Relaxed structures from a DFT study of these cases:
- HfI4 adsorbed on a full inhibitor layer of acetic acid (bound by AcOH → C2H3O2* + ½ H2; 7.4 per nm²) on bare W(110)
- the reaction HfI4 → HfI3* + I* at a full inhibitor layer of acetic acid (bound by AcOH → C2H3O2* + ½ H2; 7.4 per nm²) on bare W(110)
- HfI4 adsorbed on a full inhibitor layer of acetic acid (bound by AcOH → C2H3O2* + ½ H2; 7.4 per nm²), less one molecule per cell, on bare W(110)
- the reaction HfI4 → HfI3* + I* at a full inhibitor layer of acetic acid (bound by AcOH → C2H3O2* + ½ H2; 7.4 per nm²), less one molecule per cell, on bare W(110)

They can include metastable forms and reference structures, such as a clean host or a free molecule. Learned potentials proposed many of the starting structures, and made any amorphous part.

A slab (C22H33HfI4O22W84), relaxed in r2SCAN+rVV10 with the first 42 atoms held:
166
Lattice="12.9382 0 0 -5.9863 11.47 0 0 0 30" pbc="T T F"
W 3.862 0.273 6
W 11.586 0.819 6
W 6.373 1.365 6
W 1.159 1.912 6
W 8.883 2.458 6
W 3.669 3.004 6
W -1.545 3.55 6
W 6.179 4.096 6
W 0.965 4.643 6
W 8.69 5.189 6
W 3.476 5.735 6
W -1.738 6.281 6
W 5.986 6.827 6
W 0.772 7.374 6
W 8.497 7.92 6
W 3.283 8.466 6
W -1.931 9.012 6
W 5.793 9.558 6
W 0.579 10.104 6
W -4.635 10.651 6
W 3.09 11.197 6
W 0 0 8.235
W 7.724 0.546 8.235
W 2.51 1.092 8.235
W 10.235 1.639 8.235
W 5.021 2.185 8.235
W -0.193 2.731 8.235
W 7.531 3.277 8.235
W 2.317 3.823 8.235
W 10.042 4.37 8.235
W 4.828 4.916 8.235
W -0.386 5.462 8.235
W 7.338 6.008 8.235
W 2.124 6.554 8.235
W -3.09 7.101 8.235
W 4.635 7.647 8.235
W -0.579 8.193 8.235
W 7.145 8.739 8.235
W 1.931 9.285 8.235
W -3.283 9.832 8.235
W 4.441 10.378 8.235
W -0.772 10.924 8.235
W -1.554 3.552 10.449
W -1.928 9.011 10.448
W 3.856 0.275 10.465
W 11.586 0.814 10.458
W 6.369 1.365 10.48
W 1.159 1.917 10.459
W 8.88 2.456 10.458
W 3.673 3.013 10.47
W 6.171 4.092 10.478
W 0.974 4.64 10.463
W 8.679 5.192 10.457
W 3.483 5.731 10.471
W -1.729 6.285 10.453
W 5.977 6.824 10.474
W 0.778 7.37 10.476
W 8.5 7.92 10.454
W 3.283 8.463 10.467
W 5.796 9.563 10.473
W 0.579 10.106 10.46
W -4.628 10.652 10.459
W 3.089 11.195 10.454
W -0.215 2.735 12.632
W 10.037 4.368 12.637
W 12.924 0.024 12.66
W 7.727 0.523 12.68
W 2.528 1.08 12.67
W 10.194 1.659 12.662
W 5.023 2.179 12.691
W 7.511 3.269 12.672
W 2.292 3.83 12.692
W -0.397 5.472 12.651
W 7.361 5.982 12.661
W 2.142 6.544 12.683
W -3.093 7.121 12.651
W 4.667 7.655 12.675
W -0.579 8.185 12.68
W 7.154 8.764 12.653
W 1.97 9.26 12.66
W -3.291 9.827 12.677
W 4.44 10.405 12.677
W -0.754 10.888 12.653
W 4.811 4.928 12.785
O 12.71 0.015 14.728
O 2.529 0.821 14.746
O 10.149 1.945 14.736
O -0.122 2.847 14.7
O 7.328 3.118 14.739
O 1.95 3.64 14.736
O 9.976 4.163 14.706
O 4.822 4.994 14.749
O -0.429 5.676 14.712
O 7.656 6.074 14.702
O -3.26 6.985 14.702
O 6.968 8.69 14.716
O 2.048 9.023 14.726
O -3.269 10.07 14.734
O 4.648 10.677 14.75
O -0.546 10.895 14.713
O 7.507 0.257 14.76
O 5.28 2.246 14.771
O 2.248 6.808 14.772
O -0.621 7.895 14.753
O 4.909 7.855 14.761
C 10.004 3.057 15.322
C 0.907 3.237 15.326
C 8.662 6.529 15.313
C -0.591 6.769 15.332
C 2.258 7.939 15.346
C 5.933 8.314 15.349
C -3.335 11.178 15.34
C 0.524 11.185 15.327
C 5.642 11.209 15.328
C 6.326 2.655 15.362
C 4.856 5.075 16.052
H 3.551 3.445 16.447
H 2.8 5.018 16.49
O 5.772 5.588 16.678
C 11.533 0.114 16.772
H 11.666 1.191 16.833
C 9.839 3.101 16.806
C 0.858 3.192 16.821
C 3.696 4.471 16.776
C 8.69 6.561 16.804
C -0.734 6.689 16.814
C 2.537 8.016 16.813
C 5.933 8.462 16.835
C 0.577 10.822 16.775
C -3.273 11.174 16.834
C 6.415 2.57 16.853
H 0.349 9.759 16.855
H 9.008 3.762 17.048
H 2.96 8.99 17.043
H 7.237 1.906 17.118
H -0.119 2.854 17.15
H -1.419 5.88 17.062
H 3.221 7.224 17.111
H 8.919 7.578 17.13
H 5.079 9.061 17.142
H 3.278 0.569 17.185
H 9.656 2.111 17.213
H 1.622 2.51 17.196
H 1.06 4.174 17.247
H 9.502 5.927 17.156
H 7.746 6.221 17.214
H -1.096 7.628 17.228
H 6.857 8.934 17.16
H -2.82 10.251 17.191
H 1.554 11.03 17.204
H -4.288 11.251 17.232
H 4.578 11.31 17.183
H 5.487 2.195 17.276
H 10.738 3.522 17.266
H 6.629 3.557 17.261
H 0.228 6.433 17.265
H 5.833 7.48 17.292
H 6.345 11.119 17.348
H -0.197 11.357 17.327
H 1.617 7.911 17.391
H 3.867 4.529 17.85
I -1.017 9.244 20.093
I -2.547 5.143 20.25
I 1.75 5.862 20.18
Hf -0.599 6.784 21.067
I -0.577 6.881 23.728

A slab (C22H33HfI4O22W84), relaxed in r2SCAN+rVV10 with the first 42 atoms held:
166
Lattice="12.9382 0 0 -5.9863 11.47 0 0 0 30" pbc="T T F"
W 3.862 0.273 6
W 11.586 0.819 6
W 6.373 1.365 6
W 1.159 1.912 6
W 8.883 2.458 6
W 3.669 3.004 6
W -1.545 3.55 6
W 6.179 4.096 6
W 0.965 4.643 6
W 8.69 5.189 6
W 3.476 5.735 6
W -1.738 6.281 6
W 5.986 6.827 6
W 0.772 7.374 6
W 8.497 7.92 6
W 3.283 8.466 6
W -1.931 9.012 6
W 5.793 9.558 6
W 0.579 10.104 6
W -4.635 10.651 6
W 3.09 11.197 6
W 0 0 8.235
W 7.724 0.546 8.235
W 2.51 1.092 8.235
W 10.235 1.639 8.235
W 5.021 2.185 8.235
W -0.193 2.731 8.235
W 7.531 3.277 8.235
W 2.317 3.823 8.235
W 10.042 4.37 8.235
W 4.828 4.916 8.235
W -0.386 5.462 8.235
W 7.338 6.008 8.235
W 2.124 6.554 8.235
W -3.09 7.101 8.235
W 4.635 7.647 8.235
W -0.579 8.193 8.235
W 7.145 8.739 8.235
W 1.931 9.285 8.235
W -3.283 9.832 8.235
W 4.441 10.378 8.235
W -0.772 10.924 8.235
W 8.893 2.474 10.44
W -1.551 3.551 10.443
W 3.87 0.264 10.493
W 11.585 0.814 10.45
W 6.365 1.356 10.482
W 1.166 1.915 10.454
W 3.681 3.006 10.47
W 6.175 4.095 10.47
W 0.978 4.636 10.453
W 8.682 5.197 10.454
W 3.484 5.732 10.462
W -1.732 6.287 10.452
W 5.975 6.824 10.473
W 0.775 7.38 10.482
W 8.497 7.921 10.46
W 3.272 8.468 10.474
W -1.922 9.019 10.471
W 5.786 9.562 10.473
W 0.562 10.094 10.471
W -4.623 10.649 10.459
W 3.076 11.191 10.459
W 12.919 0.018 12.629
W 7.729 0.517 12.559
W 10.205 1.665 12.65
W -0.202 2.725 12.629
W 7.537 3.265 12.642
W 10.042 4.366 12.643
W -0.392 5.446 12.621
W 2.531 1.089 12.675
W 5.035 2.17 12.701
W 2.305 3.826 12.679
W 7.363 5.976 12.662
W 2.138 6.549 12.665
W -3.102 7.117 12.657
W 4.649 7.658 12.675
W -0.575 8.178 12.703
W 7.133 8.757 12.658
W 1.952 9.281 12.725
W -3.306 9.836 12.686
W 4.422 10.409 12.688
W 4.815 4.932 12.777
W -0.738 10.896 12.787
O 12.716 0.015 14.673
O 2.401 0.845 14.728
O 10.162 1.946 14.719
O -0.085 2.816 14.69
O 7.408 3.015 14.677
O 1.967 3.653 14.707
O 9.99 4.16 14.705
O 4.834 5.021 14.718
O -0.422 5.544 14.675
O 7.65 6.046 14.7
O 2.209 6.765 14.723
O -3.287 6.997 14.716
O 4.856 7.873 14.748
O 6.922 8.683 14.724
O -3.476 10.094 14.727
O 4.656 10.704 14.74
O 5.302 2.319 14.787
O -0.614 7.746 14.751
O 2 8.98 14.783
O -0.675 11.003 14.928
C 6.365 2.712 15.343
C 10.023 3.052 15.323
C 0.931 3.248 15.312
C 8.637 6.527 15.324
C -0.613 6.614 15.322
C -3.662 11.197 15.326
C 5.654 11.25 15.303
C 2.159 7.864 15.362
C 5.869 8.34 15.351
C 4.826 5.177 16.026
H -1.919 9.002 16.041
C -0.816 10.832 16.159
H 2.776 5.021 16.382
H 3.614 3.499 16.479
O 5.705 5.766 16.624
C 11.564 0.218 16.719
H 11.865 1.261 16.749
C 3.685 4.552 16.743
C -1.312 9.559 16.742
C 6.499 2.859 16.819
C 9.883 3.075 16.808
C 0.886 3.277 16.802
C -0.847 6.472 16.793
C 8.633 6.577 16.814
C 2.308 7.818 16.841
C 5.814 8.562 16.826
C -3.972 11.197 16.776
O 5.497 0.27 17.024
H 1.206 0.425 16.966
H -1.077 5.432 17.009
H -0.419 8.981 16.983
H 10.553 0.111 17.095
H 6.911 3.838 17.051
H 9.156 3.83 17.093
H -1.667 7.105 17.114
H 8.87 7.595 17.131
H 3.316 8.139 17.096
H 5.008 9.26 17.051
H -4.234 10.199 17.119
H 7.223 2.116 17.164
H 9.579 2.106 17.196
H 1.71 2.7 17.225
H -0.057 2.879 17.163
H 1.001 4.298 17.164
H 9.423 5.932 17.197
H 7.673 6.266 17.21
H 2.174 6.809 17.218
H 6.757 8.97 17.179
H 2.865 0.097 17.349
H 5.542 2.756 17.323
H 10.836 3.349 17.266
H 5.605 7.625 17.334
H 1.635 8.519 17.329
H 0.033 6.764 17.366
H 6.261 11.128 17.352
H -1.831 9.746 17.68
H 3.808 4.678 17.816
I 2.429 11.013 18.524
Hf 5.88 0.595 19.027
I 3.414 1.834 19.451
I 7.101 2.659 20.399
I -0.749 9.965 20.62

A slab (C22H33HfI4O22W84), relaxed in r2SCAN+rVV10 with the first 42 atoms held:
166
Lattice="12.9382 0 0 -5.9863 11.47 0 0 0 30" pbc="T T F"
W 3.862 0.273 6
W 11.586 0.819 6
W 6.373 1.365 6
W 1.159 1.912 6
W 8.883 2.458 6
W 3.669 3.004 6
W -1.545 3.55 6
W 6.179 4.096 6
W 0.965 4.643 6
W 8.69 5.189 6
W 3.476 5.735 6
W -1.738 6.281 6
W 5.986 6.827 6
W 0.772 7.374 6
W 8.497 7.92 6
W 3.283 8.466 6
W -1.931 9.012 6
W 5.793 9.558 6
W 0.579 10.104 6
W -4.635 10.651 6
W 3.09 11.197 6
W 0 0 8.235
W 7.724 0.546 8.235
W 2.51 1.092 8.235
W 10.235 1.639 8.235
W 5.021 2.185 8.235
W -0.193 2.731 8.235
W 7.531 3.277 8.235
W 2.317 3.823 8.235
W 10.042 4.37 8.235
W 4.828 4.916 8.235
W -0.386 5.462 8.235
W 7.338 6.008 8.235
W 2.124 6.554 8.235
W -3.09 7.101 8.235
W 4.635 7.647 8.235
W -0.579 8.193 8.235
W 7.145 8.739 8.235
W 1.931 9.285 8.235
W -3.283 9.832 8.235
W 4.441 10.378 8.235
W -0.772 10.924 8.235
W -1.553 3.553 10.442
W -1.732 6.286 10.449
W 3.87 0.27 10.488
W 11.586 0.817 10.452
W 6.366 1.362 10.494
W 1.166 1.915 10.455
W 8.883 2.452 10.46
W 3.68 3.004 10.471
W 6.174 4.089 10.477
W 0.974 4.636 10.451
W 8.679 5.192 10.451
W 3.482 5.729 10.46
W 5.975 6.826 10.465
W 0.773 7.376 10.475
W 8.499 7.921 10.452
W 3.274 8.469 10.47
W -1.923 9.015 10.459
W 5.792 9.564 10.465
W 0.576 10.109 10.478
W -4.625 10.651 10.456
W 3.081 11.194 10.464
W -0.014 0.026 12.639
W -0.197 2.734 12.626
W 10.038 4.382 12.626
W -0.394 5.454 12.63
W 7.352 5.997 12.648
W -3.113 7.12 12.649
W 7.137 8.764 12.648
W 7.748 0.496 12.708
W 2.529 1.082 12.675
W 10.221 1.676 12.658
W 5.039 2.185 12.725
W 7.522 3.28 12.665
W 2.307 3.814 12.677
W 2.134 6.52 12.652
W 4.657 7.662 12.659
W -0.589 8.183 12.68
W 1.965 9.248 12.706
W -3.313 9.827 12.671
W 4.45 10.405 12.661
W -0.766 10.903 12.742
W 4.804 4.94 12.756
O 12.727 0.055 14.715
O 2.411 0.798 14.747
O 10.306 2.038 14.716
O -0.073 2.836 14.689
O 7.324 3.315 14.713
O 2.002 3.609 14.714
O 9.993 4.233 14.695
O 4.789 5.058 14.717
O -0.436 5.592 14.697
O 7.607 6.094 14.689
O 2.248 6.644 14.742
O -3.312 7.006 14.707
O -0.71 7.792 14.726
O 4.876 7.885 14.736
O 6.935 8.712 14.716
O 2.098 8.848 14.734
O -3.438 10.041 14.72
O 4.701 10.664 14.722
O 5.303 2.391 14.799
O -0.956 11.032 14.833
C 10.101 3.135 15.313
C 0.96 3.214 15.311
C 8.599 6.565 15.309
C -0.678 6.67 15.312
C 2.286 7.758 15.342
C 5.883 8.364 15.337
C -3.6 11.142 15.326
C 5.66 11.243 15.311
C 6.318 2.896 15.367
I 7.945 0.288 15.468
C 4.749 5.237 16.009
H 0.402 9.073 16.047
C -0.566 10.963 16.011
H 2.681 5.074 16.381
H 3.547 3.564 16.476
O 5.611 5.837 16.632
C 11.488 0.199 16.736
C 3.601 4.62 16.732
C -0.174 9.704 16.7
H 11.663 1.269 16.762
C 0.907 3.197 16.807
C 9.959 3.164 16.801
C -0.943 6.58 16.782
C 8.572 6.647 16.799
C 2.568 7.8 16.811
C 5.828 8.601 16.812
C -3.887 11.058 16.786
O 4.953 0.4 16.935
C 6.398 3.028 16.857
H -4.903 10.682 16.894
H -1.217 5.558 17.032
H 3.525 7.318 17.001
H -1.096 9.19 16.983
H 4.966 9.223 17.041
H 0.048 2.626 17.142
H 9.245 3.937 17.073
H 6.867 3.973 17.115
H -1.747 7.256 17.057
H 8.765 7.682 17.094
H 6.741 9.085 17.144
H 4.494 11.456 17.087
H 7.028 2.22 17.23
H 9.619 2.203 17.178
H 1.814 2.772 17.228
H 0.824 4.219 17.183
H 9.374 6.04 17.215
H 7.611 6.316 17.177
H 2.597 8.831 17.155
H 2.173 0.558 17.273
H 5.416 2.981 17.317
H 10.919 3.409 17.263
H 5.71 7.657 17.334
H -3.23 10.33 17.258
H -0.063 6.859 17.362
H 1.818 7.244 17.374
H 6.23 11.201 17.392
H 0.411 9.924 17.602
H 3.731 4.765 17.802
Hf 5.061 0.419 18.86
I 7.613 0.528 19.722
I 3.633 2.436 19.914
I -1.991 9.697 20.025

A slab (C20H30HfI4O20W84), relaxed in r2SCAN+rVV10 with the first 42 atoms held:
159
Lattice="12.9382 0 0 -5.9863 11.47 0 0 0 30" pbc="T T F"
W 3.862 0.273 6
W 11.586 0.819 6
W 6.373 1.365 6
W 1.159 1.912 6
W 8.883 2.458 6
W 3.669 3.004 6
W -1.545 3.55 6
W 6.179 4.096 6
W 0.965 4.643 6
W 8.69 5.189 6
W 3.476 5.735 6
W -1.738 6.281 6
W 5.986 6.827 6
W 0.772 7.374 6
W 8.497 7.92 6
W 3.283 8.466 6
W -1.931 9.012 6
W 5.793 9.558 6
W 0.579 10.104 6
W -4.635 10.651 6
W 3.09 11.197 6
W 0 0 8.235
W 7.724 0.546 8.235
W 2.51 1.092 8.235
W 10.235 1.639 8.235
W 5.021 2.185 8.235
W -0.193 2.731 8.235
W 7.531 3.277 8.235
W 2.317 3.823 8.235
W 10.042 4.37 8.235
W 4.828 4.916 8.235
W -0.386 5.462 8.235
W 7.338 6.008 8.235
W 2.124 6.554 8.235
W -3.09 7.101 8.235
W 4.635 7.647 8.235
W -0.579 8.193 8.235
W 7.145 8.739 8.235
W 1.931 9.285 8.235
W -3.283 9.832 8.235
W 4.441 10.378 8.235
W -0.772 10.924 8.235
W 3.858 0.273 10.469
W 11.592 0.816 10.47
W 6.375 1.365 10.484
W 1.156 1.918 10.471
W 8.888 2.456 10.466
W 3.67 3.005 10.46
W -1.552 3.548 10.467
W 6.179 4.088 10.467
W 0.967 4.639 10.467
W 8.683 5.189 10.463
W 3.477 5.734 10.467
W -1.736 6.283 10.464
W 5.973 6.811 10.451
W 0.771 7.369 10.479
W 8.495 7.922 10.458
W 3.279 8.464 10.463
W -1.929 9.014 10.453
W 5.799 9.561 10.463
W 0.577 10.109 10.464
W -4.62 10.671 10.454
W 3.093 11.194 10.457
W 7.154 8.749 12.535
W 12.931 -0.001 12.682
W 7.736 0.535 12.685
W 2.528 1.077 12.681
W 10.22 1.648 12.677
W 5.013 2.2 12.687
W -0.18 2.724 12.68
W 7.511 3.293 12.674
W 2.315 3.837 12.686
W 10.035 4.359 12.673
W 4.811 4.937 12.682
W -0.414 5.467 12.667
W 7.343 6.012 12.659
W 2.115 6.551 12.672
W -3.109 7.114 12.656
W 4.676 7.652 12.664
W -0.591 8.19 12.682
W 1.956 9.268 12.662
W -3.292 9.83 12.687
W 4.449 10.367 12.682
W -0.756 10.9 12.663
O 10.241 1.897 14.748
O 7.299 3.224 14.742
O 2.106 3.704 14.745
O 4.884 5.228 14.748
O -0.469 5.679 14.734
O -3.299 7.01 14.734
O 1.964 9.034 14.726
O 4.625 10.504 14.746
O -0.549 10.967 14.723
O 7.502 0.337 14.767
O 2.52 0.819 14.756
O 5.234 2.386 14.766
O 0.045 2.851 14.758
O 9.992 4.113 14.753
O 7.53 6.303 14.755
O 2.137 6.813 14.758
O 4.789 7.457 14.763
O -0.663 7.899 14.759
O -3.289 10.065 14.76
O 6.723 11.259 14.774
C 8.569 6.728 15.342
C -0.652 6.774 15.343
C 2.094 7.938 15.342
C 0.503 11.309 15.342
C 6.25 2.86 15.353
C 10.101 3.003 15.351
C 1.088 3.261 15.351
C 4.876 6.339 15.355
C 5.654 10.904 15.36
C -3.351 11.18 15.359
C 6.251 2.993 16.842
C 10.088 2.988 16.845
C 1.113 3.229 16.844
C 4.991 6.31 16.846
C -0.867 6.705 16.821
C 8.506 6.962 16.82
C 2.215 8.003 16.829
C 0.505 11.094 16.82
C 5.621 10.918 16.855
C -3.306 11.179 16.853
H -1.662 5.985 17.022
H 0.135 10.088 17.017
H 6.632 3.977 17.11
H 5.962 5.896 17.112
H 7.615 7.547 17.053
H 3.039 8.673 17.081
H 12.122 0.329 17.237
H 3.018 0.675 17.223
H 9.687 2.043 17.208
H 0.749 2.264 17.2
H 5.252 2.853 17.249
H 11.116 3.086 17.204
H 2.121 3.41 17.209
H 9.507 3.824 17.23
H 0.447 4.005 17.232
H -3.547 7.492 17.16
H -1.134 7.681 17.222
H 6.139 10.031 17.236
H -2.652 10.381 17.204
H 4.592 10.895 17.207
H -4.312 10.99 17.237
H 1.5 11.22 17.242
H 5.793 0.313 17.298
H 6.934 2.259 17.273
H 4.229 5.65 17.264
H 0.036 6.345 17.319
H 2.386 7.02 17.256
H 4.899 7.306 17.271
H 1.311 8.432 17.26
H 8.422 6.011 17.352
I 1.998 5.392 20.086
I -0.343 9.096 20.201
I 4.043 9.269 20.199
Hf 1.901 7.895 21.048
I 1.907 7.813 23.712

A slab (C20H30HfI4O20W84), relaxed in r2SCAN+rVV10 with the first 42 atoms held:
159
Lattice="12.9382 0 0 -5.9863 11.47 0 0 0 30" pbc="T T F"
W 3.862 0.273 6
W 11.586 0.819 6
W 6.373 1.365 6
W 1.159 1.912 6
W 8.883 2.458 6
W 3.669 3.004 6
W -1.545 3.55 6
W 6.179 4.096 6
W 0.965 4.643 6
W 8.69 5.189 6
W 3.476 5.735 6
W -1.738 6.281 6
W 5.986 6.827 6
W 0.772 7.374 6
W 8.497 7.92 6
W 3.283 8.466 6
W -1.931 9.012 6
W 5.793 9.558 6
W 0.579 10.104 6
W -4.635 10.651 6
W 3.09 11.197 6
W 0 0 8.235
W 7.724 0.546 8.235
W 2.51 1.092 8.235
W 10.235 1.639 8.235
W 5.021 2.185 8.235
W -0.193 2.731 8.235
W 7.531 3.277 8.235
W 2.317 3.823 8.235
W 10.042 4.37 8.235
W 4.828 4.916 8.235
W -0.386 5.462 8.235
W 7.338 6.008 8.235
W 2.124 6.554 8.235
W -3.09 7.101 8.235
W 4.635 7.647 8.235
W -0.579 8.193 8.235
W 7.145 8.739 8.235
W 1.931 9.285 8.235
W -3.283 9.832 8.235
W 4.441 10.378 8.235
W -0.772 10.924 8.235
W 5.977 6.812 10.448
W -1.928 9.014 10.441
W 3.09 11.197 10.445
W 3.852 0.281 10.465
W 11.595 0.817 10.471
W 6.371 1.369 10.475
W 1.152 1.926 10.489
W 8.889 2.459 10.465
W 3.66 3.009 10.466
W -1.541 3.544 10.495
W 6.178 4.093 10.467
W 0.962 4.636 10.481
W 8.692 5.186 10.466
W 3.474 5.732 10.475
W -1.73 6.271 10.47
W 0.774 7.365 10.479
W 8.496 7.918 10.451
W 3.277 8.464 10.455
W 5.797 9.559 10.454
W 0.577 10.113 10.454
W -4.623 10.674 10.454
W 7.157 8.738 12.527
W -3.091 7.096 12.644
W 4.677 7.663 12.649
W -0.583 8.21 12.65
W 1.95 9.291 12.649
W 7.716 0.543 12.672
W 2.524 1.079 12.699
W 10.198 1.634 12.662
W 5.009 2.196 12.669
W -0.179 2.712 12.741
W 7.501 3.303 12.664
W 2.324 3.827 12.744
W 10.038 4.348 12.704
W 4.836 4.951 12.672
W -0.412 5.457 12.704
W 7.365 6.021 12.662
W 2.123 6.566 12.681
W -3.281 9.814 12.65
W 4.431 10.372 12.653
W -0.76 10.911 12.652
W 6.948 11.438 12.665
O 2.537 0.724 14.735
O 10.058 1.807 14.72
O 5.227 2.35 14.734
O 7.246 3.275 14.738
O 5.091 5.314 14.711
O 2.167 6.921 14.737
O -3.236 7.024 14.724
O -0.644 8.039 14.725
O 1.974 9.131 14.724
O -3.255 9.973 14.728
O 4.595 10.433 14.711
O -0.558 10.979 14.715
O 6.763 10.953 14.738
O 7.48 0.378 14.752
O 9.886 4.029 14.8
O -0.495 5.823 14.75
O 7.573 6.395 14.751
O 4.835 7.525 14.757
O -0.221 2.324 14.903
C 6.193 2.901 15.336
C 9.823 2.885 15.343
C 5.016 6.41 15.337
C 8.618 6.811 15.334
C -0.644 6.933 15.339
C 2.13 8.035 15.333
C 5.689 10.606 15.316
C -3.292 11.09 15.322
C 0.489 11.34 15.329
I 2.493 3.874 15.479
C -0.126 2.495 16.112
H -0.88 4.463 16.149
H 8.444 2.215 16.758
C 9.404 2.726 16.769
C 6.064 3.123 16.809
C 5.132 6.356 16.825
C -0.829 6.937 16.824
C 8.55 7.123 16.798
C 2.296 8.068 16.818
C 5.693 10.328 16.784
C -3.156 11.089 16.804
C 0.507 11.13 16.809
O 0.253 1.485 16.931
C -0.546 3.715 16.853
H 5.032 3.396 17.028
H 7.622 7.65 17.018
H 5.183 9.384 16.967
H 0.241 10.092 17.004
H 6.753 3.898 17.134
H 6.079 5.894 17.091
H -1.688 6.317 17.082
H -3.541 7.737 17.092
H 3.127 8.731 17.061
H -2.366 10.409 17.121
H 3.036 0.631 17.163
H 4.335 5.716 17.213
H 2.475 7.069 17.206
H -0.996 7.952 17.18
H 6.708 10.264 17.167
H -4.083 10.69 17.229
H 1.485 11.352 17.231
H 5.725 0.274 17.284
H 10.098 2.076 17.302
H 9.312 3.682 17.28
H 0.044 6.505 17.315
H 5.067 7.343 17.272
H 1.409 8.487 17.29
H 5.138 11.109 17.312
H 6.294 2.212 17.362
H 0.302 4.096 17.424
H 8.552 6.2 17.384
H -1.328 3.459 17.567
Hf 0.704 1.136 18.791
I 2.681 2.794 19.532
I -4.876 10.162 19.956
I 11.475 1.926 20.179

A slab (C20H30HfI4O20W84), relaxed in r2SCAN+rVV10 with the first 42 atoms held:
159
Lattice="12.9382 0 0 -5.9863 11.47 0 0 0 30" pbc="T T F"
W 3.862 0.273 6
W 11.586 0.819 6
W 6.373 1.365 6
W 1.159 1.912 6
W 8.883 2.458 6
W 3.669 3.004 6
W -1.545 3.55 6
W 6.179 4.096 6
W 0.965 4.643 6
W 8.69 5.189 6
W 3.476 5.735 6
W -1.738 6.281 6
W 5.986 6.827 6
W 0.772 7.374 6
W 8.497 7.92 6
W 3.283 8.466 6
W -1.931 9.012 6
W 5.793 9.558 6
W 0.579 10.104 6
W -4.635 10.651 6
W 3.09 11.197 6
W 0 0 8.235
W 7.724 0.546 8.235
W 2.51 1.092 8.235
W 10.235 1.639 8.235
W 5.021 2.185 8.235
W -0.193 2.731 8.235
W 7.531 3.277 8.235
W 2.317 3.823 8.235
W 10.042 4.37 8.235
W 4.828 4.916 8.235
W -0.386 5.462 8.235
W 7.338 6.008 8.235
W 2.124 6.554 8.235
W -3.09 7.101 8.235
W 4.635 7.647 8.235
W -0.579 8.193 8.235
W 7.145 8.739 8.235
W 1.931 9.285 8.235
W -3.283 9.832 8.235
W 4.441 10.378 8.235
W -0.772 10.924 8.235
W 8.493 7.922 10.448
W -1.915 9.013 10.446
W -4.615 10.669 10.443
W 3.865 0.274 10.466
W 11.587 0.816 10.462
W 6.377 1.366 10.491
W 1.162 1.918 10.466
W 8.883 2.456 10.469
W 3.669 3.008 10.47
W -1.555 3.547 10.461
W 6.169 4.096 10.473
W 0.961 4.621 10.455
W 8.68 5.189 10.455
W 3.471 5.741 10.483
W -1.731 6.276 10.454
W 5.968 6.813 10.459
W 0.779 7.371 10.48
W 3.28 8.485 10.465
W 5.791 9.56 10.467
W 0.591 10.107 10.487
W 3.088 11.189 10.475
W 7.146 8.751 12.524
W 0.019 0.003 12.643
W 2.122 6.536 12.579
W -3.103 7.1 12.612
W 7.719 0.545 12.707
W 2.549 1.061 12.681
W 10.208 1.649 12.68
W 5.016 2.215 12.695
W -0.192 2.721 12.659
W 7.508 3.317 12.668
W 2.313 3.817 12.71
W 10.038 4.362 12.669
W 4.8 4.959 12.72
W -0.395 5.453 12.661
W 7.339 6.03 12.655
W 4.634 7.665 12.689
W -0.576 8.186 12.682
W -3.281 9.82 12.657
W 4.457 10.37 12.7
W -0.761 10.905 12.667
W 1.948 9.253 12.755
O 2.579 0.75 14.748
O -0.026 2.772 14.713
O 7.307 3.308 14.728
O 10.001 4.126 14.74
O -0.468 5.673 14.708
O 7.518 6.53 14.728
O -3.283 7.088 14.663
O -0.752 7.878 14.727
O -3.292 9.998 14.719
O 4.791 10.534 14.743
O -0.621 11.049 14.722
O 6.88 11.274 14.724
O 7.404 0.467 14.783
O 10.2 1.907 14.751
O 5.239 2.488 14.774
O 2.081 3.472 14.75
O 4.99 5.303 14.79
O 4.734 7.511 14.769
O 1.776 9.057 14.866
C 1.06 3.004 15.333
C 6.241 3.011 15.35
C -0.779 6.753 15.301
C 8.562 6.992 15.283
C 5.838 10.907 15.345
C -3.311 11.104 15.341
C 6.345 0.067 15.361
C 10.076 3.018 15.35
C 4.986 6.428 15.383
C 1.836 9.202 16.104
H 3.091 10.915 16.131
H -2.182 6.051 16.696
C -1.255 6.625 16.702
C 8.514 7.539 16.678
H 3.786 9.419 16.733
C 2.888 10.037 16.734
C 6.193 0.174 16.839
C 1.094 2.646 16.78
C 10.029 3.019 16.843
C 6.209 3.319 16.81
C 5.36 6.515 16.827
H 7.632 8.17 16.79
C 5.885 10.893 16.841
C -3.202 11.049 16.826
H 0.705 1.634 16.879
I 2.244 5.761 16.913
H 6.441 6.459 16.891
H -3.533 8.128 16.862
O 1.02 8.609 16.916
H 6.619 4.314 16.951
H 5.362 0.845 17.055
H -2.366 10.407 17.1
H 9.578 2.096 17.205
H 2.101 2.715 17.177
H 11.048 3.081 17.234
H 5.196 3.267 17.202
H 9.471 3.88 17.207
H -1.434 7.594 17.162
H 5.748 9.878 17.22
H -4.099 10.59 17.246
H 6.837 11.276 17.191
H 11.064 0.031 17.251
H 7.097 0.541 17.314
H 2.918 0.567 17.256
H -0.558 6.004 17.272
H 5.021 7.458 17.252
H -0.058 10.676 17.261
H 6.852 2.631 17.356
H 0.451 3.318 17.353
H 4.944 5.699 17.405
H 8.452 6.744 17.425
H 2.632 10.282 17.761
Hf 1.019 7.517 18.657
I -0.932 9.25 19.658
I 0 5.379 20.112
I 3.163 8.285 20.105
